Relaxed structures: P63mc AlN(10-10) on Pnma CaSc2O4(101)

3 cells of AlN(10-10) on 1 of CaSc2O4(101), with [1-210] along [010]; the film is strained by +1.2% and −2.4% in the plane and +0.4% along its normal. The learned potential PET-MAD placed the film on the substrate, for up to three pairs of terminations. DFT then relaxed up to 6 Å on each side of the interface, with the rest of the substrate held and the rest of the film rigid, and the same atoms of each slab alone.

The interface (42 Al, 12 Ca, 42 N, 48 O and 24 Sc atoms), relaxed in r2SCAN+rVV10:
168
Lattice="3.1395 0 0 0 14.5619 0 0 0 53.76" pbc="T T F"
O 0.781 10.973 6.766
O 0.777 14.39 6.973
Sc 2.351 9.663 7.245
Ca 2.348 12.731 7.29
O 0.779 8.343 7.824
Sc 0.785 1.113 8.286
O 0.785 3.211 8.482
Sc 2.354 4.385 9.111
O 2.351 10.221 9.164
O 0.785 12.856 9.399
Ca 2.349 7.763 9.496
O 2.356 0.963 9.599
O 0.788 5.782 9.589
Sc 0.782 10.845 10.227
Sc 2.353 13.571 10.61
Ca 0.786 2.089 11.148
O 2.355 3.917 11.057
O 0.783 8.973 11.299
O 2.353 11.702 11.509
Sc 0.784 5.375 11.719
O 0.785 14.223 11.813
O 2.354 6.572 12.091
Sc 2.355 8.626 12.67
O 2.355 1.707 12.863
Ca 0.785 11.998 13.248
Sc 0.785 0.481 13.688
O 0.785 4.593 13.728
O 0.785 8.012 14.013
O 2.355 10.276 13.956
O 2.355 13.694 14.241
Sc 2.355 3.244 14.281
Ca 2.355 6.289 14.721
O 0.785 2.018 15.106
Sc 0.785 9.661 15.299
O 0.785 11.675 15.875
O 2.355 4.14 16.174
Sc 2.355 12.958 16.232
O 0.785 6.655 16.514
O 2.355 9.335 16.72
Ca 2.355 1.6 16.921
O 0.785 14.334 16.852
Sc 0.785 4.702 17.383
Sc 2.355 7.49 17.77
Ca 0.785 10.591 18.232
O 2.355 12.419 18.301
O 0.785 2.857 18.433
O 2.355 5.537 18.639
Sc 0.785 13.795 18.921
O 0.785 8.051 18.979
O 2.355 0.517 19.277
Sc 2.355 2.53 19.854
O 2.355 10.173 20.047
Ca 0.785 5.902 20.432
Sc 0.785 8.947 20.872
O 0.785 13.059 20.912
O 2.355 4.18 21.14
O 0.785 1.916 21.197
O 2.355 7.599 21.425
Sc 2.355 11.71 21.465
Ca 2.355 0.194 21.905
O 0.785 10.485 22.29
Sc 0.785 3.565 22.483
O 0.777 5.598 23.074
Sc 2.345 6.862 23.399
O 2.361 12.593 23.351
O 0.812 0.497 23.722
O 2.369 3.217 23.865
O 0.764 8.251 24.031
Ca 2.339 10.116 24.035
Sc 0.791 13.133 24.592
Sc 2.41 1.379 24.986
Ca 0.811 4.533 25.395
O 2.332 6.442 25.495
O 0.735 11.216 25.455
Sc 0.748 7.807 25.998
O 2.402 13.828 25.951
O 0.849 1.942 26.092
O 2.312 9.033 26.429
Sc 2.234 10.967 26.93
O 2.39 4.08 27.077
Ca 0.981 14.35 27.782
Sc 0.779 3.072 27.911
O 0.641 11.389 28.151
O 2.675 1.422 28.429
Al 0.292 11.621 29.927
N 0.24 3.542 29.989
N 0.24 8.447 29.957
N 0.157 13.471 29.973
Al 0.009 1.666 30.165
Al 0.228 6.708 30.256
Al 1.81 9.077 30.729
N 1.851 10.97 30.786
Al 1.8 4.09 30.85
N 1.798 5.986 30.877
Al 1.726 13.881 30.904
N 1.604 1.187 31.012
N 1.788 8.5 32.629
Al 1.797 11.444 32.645
N 1.774 3.636 32.7
Al 1.784 6.627 32.714
N 1.757 13.32 32.704
Al 1.716 1.752 32.763
Al 0.217 9.034 33.546
N 0.153 1.193 33.613
Al 0.203 4.174 33.579
N 0.212 6.066 33.569
N 0.223 10.909 33.556
Al 0.185 13.864 33.581
Al 0.201 1.749 35.38
N 0.201 3.633 35.383
Al 0.201 6.603 35.38
N 0.201 8.487 35.383
Al 0.201 11.457 35.38
N 0.201 13.341 35.383
N 1.771 1.206 36.273
Al 1.77 4.177 36.276
N 1.771 6.06 36.273
Al 1.77 9.031 36.276
N 1.771 10.914 36.273
Al 1.77 13.885 36.276
Al 1.771 1.749 38.075
N 1.771 3.633 38.078
Al 1.771 6.603 38.075
N 1.771 8.487 38.078
Al 1.771 11.457 38.075
N 1.771 13.341 38.078
N 0.201 1.206 38.968
Al 0.201 4.177 38.971
N 0.201 6.06 38.968
Al 0.201 9.031 38.971
N 0.201 10.914 38.968
Al 0.201 13.885 38.971
Al 0.201 1.749 40.771
N 0.201 3.633 40.773
Al 0.201 6.603 40.771
N 0.201 8.487 40.773
Al 0.201 11.457 40.771
N 0.201 13.341 40.773
N 1.771 1.206 41.664
Al 1.77 4.177 41.667
N 1.771 6.06 41.664
Al 1.77 9.031 41.667
N 1.771 10.914 41.664
Al 1.77 13.885 41.667
Al 1.77 1.738 43.472
N 1.77 3.627 43.47
Al 1.77 6.592 43.472
N 1.77 8.48 43.47
Al 1.77 11.446 43.472
N 1.77 13.334 43.47
Al 0.201 4.188 44.319
Al 0.201 9.041 44.319
Al 0.201 13.895 44.319
N 0.201 1.207 44.354
N 0.201 6.061 44.354
N 0.201 10.915 44.354
Al 0.201 1.727 46.232
N 0.2 3.611 46.166
Al 0.201 6.581 46.232
N 0.2 8.465 46.166
Al 0.201 11.434 46.232
N 0.2 13.319 46.166
Al 1.769 4.294 46.812
Al 1.769 9.148 46.812
Al 1.769 14.002 46.812
N 1.77 1.192 47.011
N 1.77 6.046 47.011
N 1.77 10.9 47.011

The slab of Pnma CaSc2O4(101) alone (12 Ca, 48 O and 24 Sc atoms), relaxed in r2SCAN+rVV10:
84
Lattice="3.1395 0 0 0 14.5619 0 0 0 35.84" pbc="T T F"
O 0.781 10.973 7.105
O 0.777 14.39 7.311
Sc 2.351 9.663 7.583
Ca 2.348 12.731 7.628
O 0.779 8.343 8.162
Sc 0.785 1.113 8.624
O 0.785 3.211 8.821
Sc 2.354 4.385 9.449
O 2.351 10.221 9.502
O 0.785 12.856 9.737
Ca 2.349 7.763 9.834
O 2.356 0.963 9.938
O 0.788 5.782 9.927
Sc 0.782 10.845 10.566
Sc 2.353 13.571 10.948
O 2.355 3.917 11.395
Ca 0.786 2.089 11.486
O 0.783 8.973 11.637
O 2.353 11.702 11.847
Sc 0.784 5.375 12.057
O 0.785 14.223 12.152
O 2.354 6.572 12.43
Sc 2.355 8.626 13.008
O 2.355 1.707 13.201
Ca 0.785 11.998 13.586
Sc 0.785 0.481 14.026
O 0.785 4.593 14.066
O 2.355 10.276 14.294
O 0.785 8.012 14.352
Sc 2.355 3.244 14.619
O 2.355 13.694 14.579
Ca 2.355 6.289 15.059
O 0.785 2.018 15.444
Sc 0.785 9.661 15.638
O 0.785 11.675 16.214
O 2.355 4.14 16.512
Sc 2.355 12.958 16.571
O 0.785 6.655 16.852
O 2.355 9.335 17.058
O 0.785 14.334 17.19
Ca 2.355 1.6 17.259
Sc 0.785 4.702 17.721
Sc 2.355 7.49 18.109
Ca 0.785 10.591 18.57
O 2.355 12.419 18.639
O 0.785 2.857 18.771
O 2.355 5.537 18.977
O 0.785 8.051 19.317
Sc 0.785 13.795 19.259
O 2.355 0.517 19.616
Sc 2.355 2.53 20.192
O 2.355 10.173 20.385
Ca 0.785 5.902 20.77
Sc 0.785 8.947 21.21
O 0.785 13.059 21.25
O 0.785 1.916 21.535
O 2.355 4.18 21.478
O 2.355 7.599 21.763
Sc 2.355 11.71 21.803
Ca 2.355 0.194 22.243
O 0.785 10.485 22.628
Sc 0.785 3.565 22.821
O 0.785 5.597 23.44
O 2.354 12.623 23.641
Sc 2.355 6.841 23.777
O 0.785 0.506 24.019
O 2.354 3.205 24.221
O 0.785 8.25 24.41
Ca 2.354 10.114 24.373
Sc 0.785 13.1 24.869
Sc 2.354 1.345 25.241
O 0.785 11.205 25.693
Ca 0.787 4.517 25.943
O 2.355 6.446 25.925
O 2.354 13.821 26.199
O 0.784 1.863 26.391
Sc 0.785 7.888 26.374
O 2.355 9.088 26.927
Sc 2.355 11.2 27.269
O 2.354 3.867 27.625
Ca 0.785 14.238 27.973
Sc 0.782 2.61 28.238
O 0.785 11.965 28.235
O 2.354 1.27 28.727

The strained slab of P63mc AlN(10-10) alone (42 Al and 42 N atoms), relaxed in r2SCAN+rVV10:
84
Lattice="3.1395 0 0 0 14.5619 0 0 0 30.24" pbc="T T F"
N 0.219 3.619 6.626
N 0.219 8.473 6.626
N 0.219 13.327 6.626
Al 0.219 1.868 6.827
Al 0.219 6.722 6.827
Al 0.219 11.576 6.827
Al 1.789 4.155 7.401
Al 1.789 9.009 7.401
Al 1.789 13.863 7.401
N 1.788 1.183 7.48
N 1.789 6.037 7.48
N 1.788 10.891 7.48
Al 1.789 1.763 9.318
N 1.789 3.636 9.283
Al 1.789 6.617 9.318
N 1.789 8.49 9.283
Al 1.789 11.471 9.317
N 1.789 13.344 9.283
N 0.219 1.204 10.173
Al 0.219 4.169 10.162
N 0.219 6.058 10.173
Al 0.219 9.023 10.162
N 0.219 10.912 10.173
Al 0.219 13.877 10.162
Al 0.219 1.754 11.977
N 0.219 3.637 11.979
Al 0.219 6.608 11.977
N 0.219 8.491 11.979
Al 0.219 11.462 11.977
N 0.219 13.345 11.979
N 1.789 1.211 12.87
Al 1.788 4.181 12.873
N 1.789 6.065 12.87
Al 1.788 9.035 12.873
N 1.789 10.918 12.87
Al 1.788 13.889 12.873
Al 1.789 1.754 14.672
N 1.789 3.637 14.675
Al 1.789 6.608 14.672
N 1.789 8.491 14.675
Al 1.789 11.462 14.672
N 1.789 13.345 14.675
N 0.219 1.211 15.565
Al 0.219 4.181 15.568
N 0.219 6.065 15.565
Al 0.219 9.035 15.568
N 0.219 10.918 15.565
Al 0.219 13.889 15.568
Al 0.219 1.754 17.367
N 0.219 3.637 17.37
Al 0.219 6.608 17.367
N 0.219 8.491 17.37
Al 0.219 11.462 17.367
N 0.219 13.345 17.37
N 1.789 1.211 18.26
Al 1.788 4.181 18.263
N 1.789 6.065 18.26
Al 1.788 9.035 18.263
N 1.789 10.918 18.26
Al 1.788 13.889 18.263
Al 1.788 1.743 20.069
N 1.788 3.631 20.067
Al 1.788 6.597 20.069
N 1.788 8.485 20.067
Al 1.788 11.451 20.069
N 1.788 13.339 20.067
Al 0.219 4.192 20.915
Al 0.219 9.046 20.915
Al 0.219 13.9 20.915
N 0.219 1.211 20.951
N 0.219 6.065 20.951
N 0.219 10.919 20.951
Al 0.218 1.731 22.829
N 0.218 3.615 22.762
Al 0.218 6.585 22.829
N 0.218 8.469 22.762
Al 0.218 11.439 22.829
N 0.218 13.323 22.762
Al 1.787 4.298 23.409
Al 1.787 9.152 23.409
Al 1.787 14.006 23.409
N 1.788 1.196 23.608
N 1.788 6.05 23.608
N 1.788 10.904 23.608
